Relaxed crystal structures

MgNi2Sn (Fm-3m), relaxed in PBEsol:
{"group": "Fm-3m", "cell": {"a": 6.091}, "sites": [["Mg", "4a", 0, 0, 0], ["Ni", "8c", 0.25, 0.25, 0.25], ["Sn", "4b", 0.5, 0.5, 0.5]]}

MgNi2C (P4/mmm), relaxed in r2SCAN:
{"group": "P4/mmm", "cell": {"a": 3.624, "c": 3.996}, "sites": [["Mg", "1d", 0.5, 0.5, 0.5], ["Ni", "2f", 0, 0.5, 0], ["C", "1a", 0, 0, 0]]}

CaNi2C (P6422), relaxed in r2SCAN:
{"group": "P6_422", "cell": {"a": 4.977, "c": 7.06}, "sites": [["Ca", "3c", 0.5, 0, 0], ["Ni", "6i", 0.1519, 0.3038, 0], ["C", "3d", 0.5, 0, 0.5]]}

CaNi2Pb (P4mm), relaxed in r2SCAN:
{"group": "P4mm", "cell": {"a": 3.519, "c": 19.276}, "sites": [["Ni", "1a", 0, 0, 0], ["Ni", "1b", 0.5, 0.5, 0.0006], ["Ni", "2c", 0.5, 0, 0.0884], ["Ni", "2c", 0.5, 0, 0.9142], ["Pb", "1a", 0, 0, 0.1935], ["Ca", "1b", 0.5, 0.5, 0.3134], ["Pb", "1a", 0, 0, 0.4311], ["Ca", "1b", 0.5, 0.5, 0.5517], ["Pb", "1a", 0, 0, 0.6712], ["Ca", "1b", 0.5, 0.5, 0.7919]]}

BaNi2Pb (P4mm), relaxed in r2SCAN:
{"group": "P4mm", "cell": {"a": 3.658, "c": 20.721}, "sites": [["Ni", "1a", 0, 0, -0.001], ["Ni", "1b", 0.5, 0.5, 0], ["Ni", "2c", 0.5, 0, 0.0778], ["Ni", "2c", 0.5, 0, 0.9244], ["Pb", "1a", 0, 0, 0.1711], ["Ba", "1b", 0.5, 0.5, 0.2949], ["Pb", "1a", 0, 0, 0.4194], ["Ba", "1b", 0.5, 0.5, 0.546], ["Pb", "1a", 0, 0, 0.6721], ["Ba", "1b", 0.5, 0.5, 0.7983]]}

CaNi2Si (Pmma), relaxed in PBEsol:
{"group": "Pmma", "cell": {"a": 3.641, "b": 3.225, "c": 11.479}, "sites": [["Ni", "2e", 0.25, 0, 0.071], ["Ni", "2f", 0.25, 0.5, 0.9238], ["Ca", "2f", 0.25, 0.5, 0.2827], ["Si", "2e", 0.25, 0, 0.5621]]}
